Relaxed surfaces of VHf3B8 (P6/mmm)

Miller indices refer to the conventional cell with roughly a = 3.1 Å, c = 13.3 Å. A slab's termination, or an adsorbate's site, needn't be the most stable one. Unless it was free, the lattice is the bulk crystal's, which may come from another functional.

A (10-14) slab (40 B, 15 Hf and 5 V atoms), relaxed in LDA:
60
Lattice="3.0708 0 0 0 16.974 0 0 0 24.218" pbc="T T F"
B 0 4.992 7.612
B 1.535 0.527 7.662
B 1.535 9.394 7.674
Hf 0 2.412 7.9
Hf 1.535 6.821 7.869
B 0 13.715 7.902
Hf 0 11.221 8.01
B 1.535 4.373 8.117
B 0 8.765 8.157
V 1.535 15.276 8.236
B 0 16.95 8.156
B 1.535 13.093 8.252
B 1.535 3.237 9.612
B 0 7.599 9.603
B 0 15.889 9.691
B 1.535 11.969 9.755
Hf 0 5.127 9.995
Hf 1.535 0.791 10.053
Hf 1.535 9.51 10.058
V 0 13.648 10.135
B 0 2.686 10.32
B 1.535 7.036 10.296
B 0 11.403 10.432
B 1.535 15.333 10.381
B 1.535 5.932 11.736
B 1.535 14.219 11.734
B 0 1.599 11.785
B 0 10.295 11.819
Hf 1.535 3.487 12.109
Hf 0 7.826 12.081
V 1.535 11.974 12.109
Hf 0 16.123 12.137
B 0 5.375 12.433
B 0 13.653 12.399
B 1.535 1.042 12.482
B 1.535 9.729 12.484
B 1.535 8.616 13.837
B 0 12.545 13.786
B 0 4.288 13.898
B 1.535 16.912 13.922
V 0 10.3 14.083
Hf 0 1.847 14.223
Hf 1.535 6.183 14.165
Hf 1.535 14.438 14.16
B 0 8.059 14.527
B 1.535 11.979 14.463
B 1.535 3.738 14.606
B 0 16.35 14.615
V 1.535 8.672 15.982
B 1.535 10.856 15.966
B 1.535 2.601 16.101
B 0 6.999 16.062
B 0 15.183 16.061
Hf 0 12.727 16.208
Hf 1.535 0.154 16.349
Hf 0 4.563 16.318
B 0 10.234 16.316
B 1.535 14.554 16.544
B 0 1.983 16.606
B 1.535 6.447 16.556

A (11-28) slab (80 B, 30 Hf and 10 V atoms), relaxed in LDA:
120
Lattice="5.3187 0 0 0 18.0509 0 0 0 25.384" pbc="T T F"
B 1.84 0.994 7.64
B 3.478 0.994 7.64
Hf 2.659 3.351 7.582
B 1.833 5.725 7.639
B 3.486 5.725 7.639
Hf 2.659 8.025 7.597
B 1.829 10.384 7.738
B 3.489 10.384 7.738
Hf 2.659 12.641 7.752
B 1.819 14.967 7.933
B 3.5 14.967 7.933
V 2.659 16.938 7.945
B 0.891 4.602 8.574
B 4.428 4.602 8.574
Hf 0 6.929 8.649
B 0.889 9.249 8.643
B 4.43 9.249 8.643
B 0.881 17.995 8.599
B 4.438 17.995 8.599
Hf 0 2.281 8.65
Hf 0 11.566 8.785
B 0.877 13.845 8.782
B 4.442 13.845 8.782
V 0 15.915 8.906
B 1.776 3.57 9.801
B 3.543 3.57 9.801
B 1.774 8.203 9.834
B 3.545 8.203 9.834
Hf 2.659 1.266 9.892
Hf 2.659 5.878 9.875
B 1.769 17.025 9.87
B 3.55 17.025 9.87
Hf 2.659 10.522 9.981
B 1.774 12.819 9.983
B 3.545 12.819 9.983
V 2.659 14.909 10.01
B 0.881 2.526 10.947
B 4.438 2.526 10.947
Hf 0 4.826 10.93
B 0.884 7.14 10.948
B 4.434 7.14 10.948
Hf 0 0.22 10.961
Hf 0 9.455 11
V 0 13.869 11.022
B 0.882 15.973 10.959
B 4.437 15.973 10.959
B 0.883 11.759 11.086
B 4.436 11.759 11.086
B 1.772 1.498 12.135
B 3.547 1.498 12.135
Hf 2.659 3.787 12.127
B 1.772 6.103 12.118
B 3.546 6.103 12.118
B 1.773 14.936 12.076
B 3.545 14.936 12.076
Hf 2.659 17.234 12.142
Hf 2.659 8.407 12.156
B 1.772 10.721 12.224
B 3.546 10.721 12.224
V 2.659 12.833 12.153
B 0.888 5.06 13.249
B 4.431 5.06 13.249
Hf 0 7.375 13.242
V 0 11.776 13.232
B 0.887 13.888 13.16
B 4.432 13.888 13.16
Hf 0 16.202 13.228
B 0.887 0.455 13.266
B 4.432 0.455 13.266
Hf 0 2.771 13.257
B 0.886 9.673 13.308
B 4.433 9.673 13.308
B 1.776 12.85 14.298
B 3.542 12.85 14.298
B 1.779 4.032 14.437
B 3.54 4.032 14.437
Hf 2.659 6.338 14.423
B 1.777 8.636 14.425
B 3.542 8.636 14.425
V 2.659 10.74 14.362
Hf 2.659 15.154 14.384
B 1.775 17.469 14.436
B 3.544 17.469 14.436
Hf 2.659 1.732 14.454
V 0 9.7 15.374
B 0.886 11.791 15.401
B 4.433 11.791 15.401
Hf 0 14.087 15.403
Hf 0 0.68 15.509
Hf 0 5.292 15.492
B 0.891 7.585 15.514
B 4.428 7.585 15.514
B 0.883 2.988 15.583
B 4.435 2.988 15.583
B 0.885 16.406 15.55
B 4.434 16.406 15.55
V 2.659 8.694 16.478
B 1.782 10.764 16.602
B 3.536 10.764 16.602
Hf 2.659 13.043 16.599
Hf 2.659 4.277 16.734
B 1.77 15.36 16.741
B 3.549 15.36 16.741
Hf 2.659 17.68 16.735
B 1.769 1.956 16.81
B 3.55 1.956 16.81
B 1.779 6.614 16.785
B 3.54 6.614 16.785
V 0 7.671 17.439
B 0.841 9.642 17.452
B 4.478 9.642 17.452
Hf 0 11.968 17.633
B 0.83 14.226 17.647
B 4.489 14.226 17.647
B 0.826 0.834 17.745
B 4.492 0.834 17.745
B 0.819 5.565 17.744
B 4.5 5.565 17.744
Hf 0 3.207 17.802
Hf 0 16.584 17.787

A (10-13) slab (40 B, 15 Hf and 5 V atoms), relaxed in LDA with the first 21 atoms held:
60
Lattice="3.0708 0 0 1.5354 15.447 0 0 0 26.383" pbc="T T F"
B 3.071 10.748 11.292
Hf 1.535 12.661 11.411
B 3.071 14.6 11.545
B 1.535 6.868 12.058
V 3.071 8.579 12.054
B 1.535 10.291 12.051
B 3.071 2.559 12.564
Hf 1.535 4.497 12.698
B 3.071 6.41 12.817
B 3.071 13.684 13.063
Hf 3.071 0.169 13.193
B 1.535 2.101 13.323
B 1.535 9.375 13.569
Hf 3.071 11.288 13.688
B 1.535 13.226 13.822
B 3.071 5.495 14.335
V 1.535 7.206 14.332
B 3.071 8.917 14.329
B 1.535 1.185 14.841
Hf 3.071 3.124 14.975
B 1.535 5.037 15.094
B 1.535 9.673 7.638
V 3.071 11.177 7.768
B 3.071 5.402 8.083
Hf 1.535 7.238 8.137
B 3.071 9.117 8.133
B 1.535 1.098 8.576
Hf 3.071 2.935 8.618
B 1.535 4.864 8.657
B 1.535 12.125 9.025
Hf 3.071 14.082 9.136
B 3.071 0.556 9.165
B 3.071 8.22 9.752
V 1.535 9.943 9.841
B 3.071 11.686 9.797
B 1.535 3.924 10.246
Hf 3.071 5.864 10.43
B 1.535 7.772 10.506
B 1.535 15.063 10.769
Hf 1.535 1.54 10.93
B 3.071 3.466 11.01
B 1.535 12.322 15.38
Hf 3.071 14.249 15.459
B 3.071 0.74 15.638
B 3.071 8.017 15.883
Hf 1.535 9.925 15.955
B 3.071 11.858 16.143
V 3.071 5.834 16.505
B 1.535 7.551 16.642
B 1.535 4.118 16.663
B 1.535 15.241 17.235
Hf 1.535 1.768 17.255
B 3.071 3.692 17.352
B 3.071 10.906 17.726
Hf 1.535 12.854 17.775
B 3.071 14.681 17.808
B 1.535 6.589 18.183
Hf 3.071 8.531 18.26
B 1.535 10.363 18.308
B 3.071 6.149 18.536

A (0001) slab (8 B, 3 Hf and 1 V atoms), relaxed in LDA with the first 4 atoms held:
12
Lattice="3.0708 0 0 -1.5354 2.6594 0 0 0 26.5279" pbc="T T F"
Hf 0 0 12.127
B 1.535 0.886 13.856
B 0 1.773 13.856
Hf 0 0 15.577
B 1.535 0.886 7.519
B 0 1.773 7.519
V 0 0 8.971
B 1.535 0.886 10.422
B 0 1.773 10.422
B 1.535 0.886 17.302
B 0 1.773 17.302
Hf 0 0 18.964
